Relaxed structures from a DFT study of Ni(iPr-dad) adsorbed on Al/Ni-terminated NiAl(110)

They can include metastable forms and reference structures, such as a clean host or a free molecule. Learned potentials proposed many of the starting structures, and made any amorphous part.

A slab (Al56C8H16N2Ni57), relaxed in rev-vdW-DF2 with the first 56 atoms held:
139
Lattice="14.112 0 0 -4.704 11.6418 0 0 0 25" pbc="T T F"
Ni 0 0 6
Ni 7.056 0 6
Al 4.704 0.832 6
Al 11.76 0.832 6
Ni 2.352 1.663 6
Ni 9.408 1.663 6
Al 0 2.495 6
Al 7.056 2.495 6
Ni 4.704 3.326 6
Ni 11.76 3.326 6
Al 2.352 4.158 6
Al 9.408 4.158 6
Ni 0 4.989 6
Ni 7.056 4.989 6
Al -2.352 5.821 6
Al 4.704 5.821 6
Ni 2.352 6.652 6
Ni 9.408 6.652 6
Al 0 7.484 6
Al 7.056 7.484 6
Ni -2.352 8.316 6
Ni 4.704 8.316 6
Al 2.352 9.147 6
Al 9.408 9.147 6
Ni 0 9.979 6
Ni 7.056 9.979 6
Al -2.352 10.81 6
Al 4.704 10.81 6
Ni 3.528 0 8.037
Ni 10.584 0 8.037
Al 1.176 0.832 8.037
Al 8.232 0.832 8.037
Ni 5.88 1.663 8.037
Ni 12.936 1.663 8.037
Al 3.528 2.495 8.037
Al 10.584 2.495 8.037
Ni 1.176 3.326 8.037
Ni 8.232 3.326 8.037
Al -1.176 4.158 8.037
Al 5.88 4.158 8.037
Ni 3.528 4.989 8.037
Ni 10.584 4.989 8.037
Al 1.176 5.821 8.037
Al 8.232 5.821 8.037
Ni -1.176 6.652 8.037
Ni 5.88 6.652 8.037
Al 3.528 7.484 8.037
Al 10.584 7.484 8.037
Ni 1.176 8.316 8.037
Ni 8.232 8.316 8.037
Al -1.176 9.147 8.037
Al 5.88 9.147 8.037
Ni -3.528 9.979 8.037
Ni 3.528 9.979 8.037
Al 1.176 10.81 8.037
Al 8.232 10.81 8.037
Ni 7.051 0.002 10.046
Ni 9.399 1.661 10.036
Ni 4.712 3.329 10.036
Ni 7.061 4.988 10.046
Ni 2.359 6.66 10.035
Ni 9.411 6.653 10.044
Ni -2.352 8.316 10.041
Ni 4.704 8.316 10.047
Ni -0.003 9.979 10.044
Ni 7.048 9.971 10.035
Ni 0.007 0.015 10.057
Al 4.698 0.83 10.074
Al 11.752 0.825 10.06
Ni 2.336 1.66 10.057
Al 0 2.495 10.093
Al 7.056 2.495 10.073
Ni 11.776 3.33 10.056
Al 2.36 4.164 10.06
Al 9.414 4.16 10.073
Ni -0.008 4.975 10.056
Al -2.347 5.816 10.074
Al 4.714 5.826 10.062
Al -0.001 7.481 10.073
Al 7.058 7.482 10.073
Al 2.35 9.15 10.073
Al 9.408 9.15 10.073
Al -2.358 10.815 10.074
Al 4.694 10.806 10.062
Ni 12.901 1.642 12.017
Ni 5.881 1.661 11.998
Ni 1.209 3.348 12.017
Ni 8.23 3.329 11.998
Ni 3.556 5.009 11.979
Ni 10.601 4.992 12
Ni -1.178 6.641 11.998
Ni 5.88 6.651 12.001
Ni 1.177 8.323 11.999
Ni 8.23 8.309 12
Ni -3.527 9.991 11.999
Ni 3.527 9.981 12.001
Ni -1.194 11.641 12.001
Ni 5.851 11.623 11.979
Al 1.177 5.834 12.15
Al 8.228 0.834 12.202
Al 3.539 2.49 12.153
Al 10.572 2.5 12.152
Al 5.883 4.157 12.202
Al 8.239 5.818 12.198
Al 3.528 7.488 12.201
Al 10.587 7.489 12.197
Al -1.18 9.143 12.197
Al 5.879 9.144 12.201
Al 1.168 10.814 12.198
Al 8.23 10.798 12.151
Al 1.16 0.851 12.31
Al -1.162 4.14 12.31
Ni -0.004 2.499 13.921
H 11.61 0.737 14.295
H 2.501 4.25 14.297
C 11.827 0.91 15.361
N 13.041 1.758 15.38
N 1.054 3.249 15.381
C 2.263 4.103 15.363
H 3.618 2.409 15.55
H 10.481 2.618 15.477
H 1.112 5.947 15.479
H 8.258 10.704 15.549
H 9.716 1.042 15.8
H 4.365 3.999 15.849
H 2.854 6.134 15.804
H 6.508 10.539 15.845
C 10.626 1.639 15.962
C 3.457 3.398 16.006
C 1.984 5.48 15.964
C 7.381 11.19 16.005
C -0.6 2.106 16.552
C 0.566 2.924 16.553
H 10.741 1.802 17.045
H 1.79 5.426 17.046
H 3.32 3.262 17.09
H 7.554 11.272 17.089
H 13.045 1.791 17.491
H 1.02 3.256 17.492

A slab (Al56C8H16N2Ni57), relaxed in rev-vdW-DF2 with the first 56 atoms held:
139
Lattice="14.112 0 0 -4.704 11.6418 0 0 0 25" pbc="T T F"
Ni 0 0 6
Ni 7.056 0 6
Al 4.704 0.832 6
Al 11.76 0.832 6
Ni 2.352 1.663 6
Ni 9.408 1.663 6
Al 0 2.495 6
Al 7.056 2.495 6
Ni 4.704 3.326 6
Ni 11.76 3.326 6
Al 2.352 4.158 6
Al 9.408 4.158 6
Ni 0 4.989 6
Ni 7.056 4.989 6
Al -2.352 5.821 6
Al 4.704 5.821 6
Ni 2.352 6.652 6
Ni 9.408 6.652 6
Al 0 7.484 6
Al 7.056 7.484 6
Ni -2.352 8.316 6
Ni 4.704 8.316 6
Al 2.352 9.147 6
Al 9.408 9.147 6
Ni 0 9.979 6
Ni 7.056 9.979 6
Al -2.352 10.81 6
Al 4.704 10.81 6
Ni 3.528 0 8.037
Ni 10.584 0 8.037
Al 1.176 0.832 8.037
Al 8.232 0.832 8.037
Ni 5.88 1.663 8.037
Ni 12.936 1.663 8.037
Al 3.528 2.495 8.037
Al 10.584 2.495 8.037
Ni 1.176 3.326 8.037
Ni 8.232 3.326 8.037
Al -1.176 4.158 8.037
Al 5.88 4.158 8.037
Ni 3.528 4.989 8.037
Ni 10.584 4.989 8.037
Al 1.176 5.821 8.037
Al 8.232 5.821 8.037
Ni -1.176 6.652 8.037
Ni 5.88 6.652 8.037
Al 3.528 7.484 8.037
Al 10.584 7.484 8.037
Ni 1.176 8.316 8.037
Ni 8.232 8.316 8.037
Al -1.176 9.147 8.037
Al 5.88 9.147 8.037
Ni -3.528 9.979 8.037
Ni 3.528 9.979 8.037
Al 1.176 10.81 8.037
Al 8.232 10.81 8.037
Ni 0.006 0.027 10.032
Ni 9.395 1.65 10.037
Ni 2.354 1.675 10.047
Al 7.032 2.469 10.038
Ni 4.692 3.331 10.036
Ni 0.007 5.004 10.029
Ni 7.039 4.966 10.017
Al 7.037 7.478 10.046
Ni 0.002 9.983 10.035
Ni 7.047 9.98 10.031
Al -2.336 10.826 10.046
Ni 2.351 11.627 10.045
Al 4.703 0.834 10.069
Al 11.755 0.839 10.069
Al -0.001 2.51 10.07
Ni 11.745 3.352 10.083
Al 2.352 4.165 10.069
Al 9.422 4.152 10.09
Al 4.709 5.831 10.098
Al 11.745 5.817 10.124
Ni 2.355 6.651 10.053
Ni 9.439 6.676 10.108
Al 0.01 7.498 10.051
Ni -2.369 8.307 10.097
Ni 4.698 8.314 10.054
Al 2.352 9.143 10.07
Al 9.416 9.176 10.057
Al 4.7 10.802 10.076
Ni 8.161 3.229 11.945
Ni 8.15 8.42 11.927
Ni 3.532 0.02 11.996
Ni 5.877 1.651 12
Ni 12.933 1.676 11.996
Ni 1.191 3.338 11.999
Ni 3.515 4.983 12.005
Al 8.2 5.715 12.017
Ni -1.112 6.698 11.965
Ni 1.182 8.318 11.998
Ni 3.519 9.96 12.005
Ni -3.488 10.059 11.959
Ni 5.869 11.633 11.996
Ni 5.923 6.689 12.059
Al 8.222 0.791 12.21
Al 1.173 0.865 12.2
Al 3.532 2.498 12.206
Al 10.565 2.456 12.166
Al 5.849 4.146 12.168
Al -1.131 4.164 12.161
Ni 10.607 4.931 12.166
Al 1.186 5.827 12.215
Al 3.536 7.475 12.21
Al -1.159 9.178 12.178
Al 1.171 10.806 12.205
Al 8.228 10.842 12.168
Al 10.535 7.577 12.33
Al 5.865 9.159 12.257
Ni 8.152 7.08 13.823
C 10.403 5.588 14.138
N 10.14 7.048 14.128
H 11.393 5.333 14.547
H 6.261 4.699 14.736
C 9.325 4.883 14.815
H 10.112 9.742 14.763
N 8.164 5.472 14.914
H -1.73 8.618 14.975
H 9.503 3.878 15.217
C 10.46 7.702 15.432
H 8.664 8.948 15.431
H 7.608 2.762 15.494
H -1.599 6.916 15.475
C 9.758 9.05 15.545
C 6.996 4.857 15.555
C -2.144 7.854 15.651
H 6.174 6.821 15.982
C 7.259 3.513 16.22
H 10.06 7.03 16.216
C 6.38 5.878 16.511
H 9.962 9.504 16.527
H 6.321 3.138 16.654
H -1.946 8.175 16.685
H 5.434 5.499 16.92
H 7.998 3.599 17.032
H 7.066 6.089 17.347

A slab (Al56C8H16N2Ni57), relaxed in rev-vdW-DF2 with the first 56 atoms held:
139
Lattice="14.112 0 0 -4.704 11.6418 0 0 0 25" pbc="T T F"
Ni 0 0 6
Ni 7.056 0 6
Al 4.704 0.832 6
Al 11.76 0.832 6
Ni 2.352 1.663 6
Ni 9.408 1.663 6
Al 0 2.495 6
Al 7.056 2.495 6
Ni 4.704 3.326 6
Ni 11.76 3.326 6
Al 2.352 4.158 6
Al 9.408 4.158 6
Ni 0 4.989 6
Ni 7.056 4.989 6
Al -2.352 5.821 6
Al 4.704 5.821 6
Ni 2.352 6.652 6
Ni 9.408 6.652 6
Al 0 7.484 6
Al 7.056 7.484 6
Ni -2.352 8.316 6
Ni 4.704 8.316 6
Al 2.352 9.147 6
Al 9.408 9.147 6
Ni 0 9.979 6
Ni 7.056 9.979 6
Al -2.352 10.81 6
Al 4.704 10.81 6
Ni 3.528 0 8.037
Ni 10.584 0 8.037
Al 1.176 0.832 8.037
Al 8.232 0.832 8.037
Ni 5.88 1.663 8.037
Ni 12.936 1.663 8.037
Al 3.528 2.495 8.037
Al 10.584 2.495 8.037
Ni 1.176 3.326 8.037
Ni 8.232 3.326 8.037
Al -1.176 4.158 8.037
Al 5.88 4.158 8.037
Ni 3.528 4.989 8.037
Ni 10.584 4.989 8.037
Al 1.176 5.821 8.037
Al 8.232 5.821 8.037
Ni -1.176 6.652 8.037
Ni 5.88 6.652 8.037
Al 3.528 7.484 8.037
Al 10.584 7.484 8.037
Ni 1.176 8.316 8.037
Ni 8.232 8.316 8.037
Al -1.176 9.147 8.037
Al 5.88 9.147 8.037
Ni -3.528 9.979 8.037
Ni 3.528 9.979 8.037
Al 1.176 10.81 8.037
Al 8.232 10.81 8.037
Ni 2.344 1.67 10.023
Ni 9.41 1.657 10.042
Ni 4.708 3.325 10.035
Ni 11.763 3.324 10.045
Ni -0.005 4.98 10.04
Ni 7.063 4.981 10.045
Ni 2.354 6.648 10.039
Ni 9.418 6.646 10.042
Ni 4.721 8.318 10.033
Ni 0.003 9.973 10.049
Ni 7.059 9.974 10.045
Ni 9.403 11.634 10.031
Al 4.703 0.823 10.079
Al 11.758 0.828 10.075
Al -0.003 2.489 10.071
Al 7.06 2.486 10.069
Al 2.354 4.149 10.069
Al 9.413 4.152 10.076
Al -2.347 5.819 10.081
Al 4.716 5.815 10.068
Al 0.002 7.478 10.073
Al 7.067 7.479 10.072
Ni -2.329 8.317 10.069
Al 2.358 9.145 10.07
Al 9.413 9.138 10.066
Al -2.345 10.808 10.079
Al 4.704 10.808 10.08
Ni 2.342 11.622 10.069
Ni 3.519 0.015 12.002
Ni 5.89 1.663 11.994
Ni 12.934 1.655 11.999
Ni 1.179 3.304 11.998
Ni 8.233 3.315 11.998
Ni 3.545 4.972 11.991
Ni 10.589 4.979 12.003
Ni -1.163 6.634 12.013
Ni 5.906 6.64 11.995
Ni 1.26 8.202 11.995
Ni 8.243 8.309 11.998
Ni -3.54 9.964 11.987
Ni 3.542 9.963 12.007
Ni 5.888 11.635 12.004
Al 3.579 7.459 12.138
Al 1.165 0.822 12.165
Al 8.24 0.825 12.199
Al 3.533 2.494 12.175
Al 10.585 2.487 12.199
Al -1.173 4.143 12.202
Al 5.889 4.149 12.201
Al 1.187 5.77 12.164
Al 8.246 5.811 12.199
Al 10.588 7.471 12.2
Al -1.173 9.139 12.241
Al 5.894 9.139 12.2
Al 1.18 10.804 12.248
Al 8.235 10.804 12.2
Ni 0.5 9.259 13.953
H -1.356 11.604 14.218
H 2.555 6.933 14.427
H -3.003 10.118 15.323
C -1.245 11.395 15.302
N -0.306 10.257 15.378
H 5.028 1.239 15.526
C 2.404 7.206 15.486
N 1.403 8.289 15.465
H 4.061 8.613 15.491
H 1.373 0.197 15.647
H 3.372 1.864 15.736
H 0.924 5.64 15.788
C -2.624 11.016 15.835
C 4.036 1.011 15.946
H 4.514 6.934 15.888
H 2.612 5.131 16.046
C 3.743 7.706 16.028
C 1.896 5.952 16.199
C 0.976 8.748 16.612
C 0.043 9.829 16.568
H -2.603 10.824 16.919
H 4.127 0.913 17.038
H 3.679 7.941 17.102
H 1.784 6.11 17.282
H -0.343 10.277 17.489
H 1.316 8.348 17.574

A slab (Al56C8H16N2Ni57), relaxed in rev-vdW-DF2 with the first 56 atoms held:
139
Lattice="14.112 0 0 -4.704 11.6418 0 0 0 25" pbc="T T F"
Ni 0 0 6
Ni 7.056 0 6
Al 4.704 0.832 6
Al 11.76 0.832 6
Ni 2.352 1.663 6
Ni 9.408 1.663 6
Al 0 2.495 6
Al 7.056 2.495 6
Ni 4.704 3.326 6
Ni 11.76 3.326 6
Al 2.352 4.158 6
Al 9.408 4.158 6
Ni 0 4.989 6
Ni 7.056 4.989 6
Al -2.352 5.821 6
Al 4.704 5.821 6
Ni 2.352 6.652 6
Ni 9.408 6.652 6
Al 0 7.484 6
Al 7.056 7.484 6
Ni -2.352 8.316 6
Ni 4.704 8.316 6
Al 2.352 9.147 6
Al 9.408 9.147 6
Ni 0 9.979 6
Ni 7.056 9.979 6
Al -2.352 10.81 6
Al 4.704 10.81 6
Ni 3.528 0 8.037
Ni 10.584 0 8.037
Al 1.176 0.832 8.037
Al 8.232 0.832 8.037
Ni 5.88 1.663 8.037
Ni 12.936 1.663 8.037
Al 3.528 2.495 8.037
Al 10.584 2.495 8.037
Ni 1.176 3.326 8.037
Ni 8.232 3.326 8.037
Al -1.176 4.158 8.037
Al 5.88 4.158 8.037
Ni 3.528 4.989 8.037
Ni 10.584 4.989 8.037
Al 1.176 5.821 8.037
Al 8.232 5.821 8.037
Ni -1.176 6.652 8.037
Ni 5.88 6.652 8.037
Al 3.528 7.484 8.037
Al 10.584 7.484 8.037
Ni 1.176 8.316 8.037
Ni 8.232 8.316 8.037
Al -1.176 9.147 8.037
Al 5.88 9.147 8.037
Ni -3.528 9.979 8.037
Ni 3.528 9.979 8.037
Al 1.176 10.81 8.037
Al 8.232 10.81 8.037
Ni 7.058 0.013 10.048
Al 11.737 0.805 10.037
Ni 9.397 1.668 10.036
Ni 4.71 3.34 10.03
Ni 11.745 3.302 10.016
Al 4.716 5.835 10.05
Al 11.74 5.817 10.047
Ni -2.361 8.322 10.031
Ni 4.706 8.32 10.037
Al 2.368 9.165 10.046
Ni 0.005 10.005 10.035
Ni 7.055 9.964 10.044
Ni 9.396 11.628 10.038
Al 4.704 0.846 10.071
Ni 2.34 1.686 10.082
Al 0.018 2.487 10.095
Al 7.057 2.501 10.069
Al 2.335 4.151 10.128
Al 9.413 4.168 10.096
Ni 0.024 5.007 10.102
Ni 7.06 4.987 10.052
Ni 2.339 6.646 10.09
Ni 9.401 6.652 10.053
Al 0.007 7.514 10.056
Al 7.056 7.48 10.07
Al 9.404 9.139 10.077
Al -2.357 10.818 10.07
Al 4.703 10.813 10.068
Ni 12.866 1.563 11.945
Ni -1.268 6.767 11.927
Ni 3.526 0.012 11.998
Ni 5.896 1.674 11.999
Ni 8.221 3.32 12.003
Al -1.211 4.044 12.019
Ni 3.601 5.038 11.963
Ni 5.885 6.654 11.998
Ni 8.222 8.296 12.005
Ni 1.218 8.4 11.957
Ni -3.537 9.97 11.996
Ni 3.534 10 11.996
Ni 5.877 11.629 11.998
Ni 10.625 5.025 12.056
Al 1.158 0.793 12.171
Al 8.237 0.836 12.206
Al 3.574 2.5 12.166
Al 10.554 2.481 12.165
Ni 1.206 3.263 12.185
Al 5.894 4.162 12.215
Al 8.24 5.812 12.21
Al 3.543 7.517 12.183
Al 5.876 9.142 12.205
Al -1.175 9.178 12.186
Al 1.175 10.843 12.204
Al 8.223 10.768 12.21
Al 1.124 5.901 12.257
Al 10.565 7.497 12.259
Ni -1.266 5.423 13.814
N 0.725 5.439 14.064
C 1.016 3.992 14.167
H 2.015 3.765 14.562
H 11.027 2.924 14.658
H 1.17 7.343 14.73
C -0.046 3.264 14.829
N -1.234 3.805 14.889
H 3.278 5.919 14.854
H 0.161 2.269 15.244
C 1.155 6.334 15.188
H 12.437 1.081 15.511
C 11.72 3.145 15.501
C 2.565 6.018 15.688
H 10.771 5.066 15.847
H -0.849 6.659 15.992
C 12.026 1.83 16.206
H 2.59 5.089 16.278
C 0.155 6.363 16.344
H 2.913 6.835 16.337
C 11.004 4.146 16.405
H 11.093 1.419 16.617
H 10.06 3.72 16.773
H 0.072 5.38 16.831
H 12.732 1.971 17.04
H 0.478 7.097 17.098
H 11.632 4.411 17.27
